Relaxed surfaces of HgPb7Cs8Br24 (P-1)

Miller indices refer to the conventional cell with roughly a = 11.5 Å, b = 11.7 Å, c = 11.5 Å, alpha = 90.0°, beta = 93.5°, gamma = 90.0°. A slab's termination, or an adsorbate's site, needn't be the most stable one. Unless it was free, the lattice is the bulk crystal's, which may come from another functional.

A (-111) slab (48 Br, 16 Cs, 2 Hg and 14 Pb atoms), relaxed in r2SCAN+rVV10 with the first 40 atoms held:
80
Lattice="15.9495 0 0 7.9711 14.2549 0 0 0 31.5852" pbc="T T F"
Br 22.408 13.26 12.62
Br 14.444 13.121 12.72
Cs 12.023 2.113 12.8
Cs 4.258 2.222 12.865
Br 8.328 2.442 13.148
Br 5.732 5.542 13.106
Br 12.532 9.45 13.144
Br 13.557 5.353 13.243
Br 9.589 6.347 13.334
Br 17.555 6.624 13.315
Br 16.632 2.505 13.383
Br 20.498 9.616 13.376
Cs 8.177 9.758 13.676
Cs 16.117 9.885 13.804
Br 10.452 12.967 13.93
Br 18.429 13.104 13.852
Pb 7.996 0.058 14.973
Pb 15.971 0.058 14.973
Pb 11.981 7.185 14.973
Pb 19.956 7.185 14.973
Br 13.511 1.404 16.016
Br 5.534 1.267 16.093
Cs 7.846 4.486 16.142
Cs 15.786 4.613 16.27
Br 3.464 4.755 16.569
Br 6.408 7.747 16.631
Br 14.374 8.024 16.612
Br 7.331 11.866 16.563
Br 10.405 9.018 16.702
Br 11.431 4.921 16.802
Br 18.23 8.829 16.839
Br 15.635 11.929 16.798
Cs 19.704 12.149 17.081
Cs 11.94 12.258 17.146
Br 9.518 1.25 17.226
Br 1.555 1.111 17.326
Pb 4.015 2.453 18.364
Pb 11.99 2.453 18.364
Pb 8 9.581 18.364
Hg 15.975 9.581 18.364
Pb 7.733 9.539 8.542
Br 22.001 11.618 9.138
Br 9.115 4.479 9.638
Br 15.464 7.241 9.844
Br 13.774 3.34 9.891
Br 3.699 0.084 10.037
Cs 16.212 0.741 10.022
Br 2.336 3.848 9.963
Cs 19.082 7.31 10.167
Br 9.822 10.194 10.225
Cs 11.966 6.811 10.421
Br 6.719 7.901 10.447
Br 17.629 10.534 10.566
Pb 15.877 4.823 11.282
Pb 19.857 11.782 11.633
Hg 7.821 4.958 11.701
Pb 12.012 12.095 11.654
Br 14.275 3.764 19.501
Br 6.537 3.861 19.464
Cs 19.723 6.893 19.63
Cs 12.607 6.996 19.721
Br 20.926 14.078 19.779
Cs 7.722 0.091 19.913
Br 8.91 7.072 19.944
Br 13.577 10.674 19.892
Br 17.685 11.4 20.019
Br 16.161 7.653 20.065
Br 21.433 10.11 20.088
Br 9.527 11.532 20.161
Br 4.189 0.098 20.287
Br 2.375 3.759 20.279
Cs 16.28 0.911 20.701
Br 10.209 2.926 20.769
Pb 8.03 4.933 21.552
Pb 20.22 12.155 21.628
Pb 11.831 11.576 21.797
Br 5.872 6.485 22.589
Br 11.383 8.969 22.722
Cs 7.875 9.366 22.79
Br 22.626 12.671 23.065
